Relaxed crystal structures

CsScI3 (P63/mmc), relaxed in r2SCAN:
{"group": "P6_3/mmc", "cell": {"a": 8.482, "c": 6.622}, "sites": [["Cs", "2c", "1/3", "2/3", 0.25], ["Sc", "2a", 0, 0, 0], ["I", "6h", 0.8324, 0.6648, 0.25]]}

RbAgI3 (P21/c), relaxed in r2SCAN:
{"group": "P2_1/n", "cell": {"a": 8.398, "b": 8.015, "c": 12.079, "beta": 96.97}, "sites": [["Rb", "4e", 0.4942, 0.009, 0.2689], ["Ag", "2a", 0, 0, 0], ["Ag", "2d", 0, 0, 0.5], ["I", "4e", 0.9355, 1.0014, 0.2736], ["I", "4e", 0.2281, 0.2459, 0.0354], ["I", "4e", 0.2395, 0.7655, 0.0358]]}

CsCuI3 (I4/mmm), relaxed in r2SCAN:
{"group": "I4/mmm", "cell": {"a": 8.1, "c": 11.963}, "sites": [["Cs", "4d", 0, 0.5, 0.25], ["Cu", "2a", 0, 0, 0], ["Cu", "2b", 0, 0, 0.5], ["I", "8h", 0.2259, 0.2259, 0], ["I", "4e", 0, 0, 0.2927]]}

KCuI3 (C2/m), relaxed in r2SCAN:
{"group": "C2/m", "cell": {"a": 13.048, "b": 7.799, "c": 8.284, "beta": 118.26}, "sites": [["K", "4i", 0.2208, 0, 0.7142], ["Cu", "2a", 0, 0, 0], ["Cu", "2d", 0, 0.5, 0.5], ["I", "4i", 0.2147, 0, 0.1352], ["I", "8j", 0.0424, 0.267, 0.3173]]}

RbAuI3 (C2/m), relaxed in r2SCAN:
{"group": "C2/m", "cell": {"a": 13.515, "b": 7.999, "c": 8.835, "beta": 118.02}, "sites": [["Rb", "4i", 0.2224, 0, 0.7217], ["Au", "2a", 0, 0, 0], ["Au", "2d", 0, 0.5, 0.5], ["I", "4i", 0.2175, 0, 0.1401], ["I", "8j", 0.039, 0.2645, 0.3189]]}
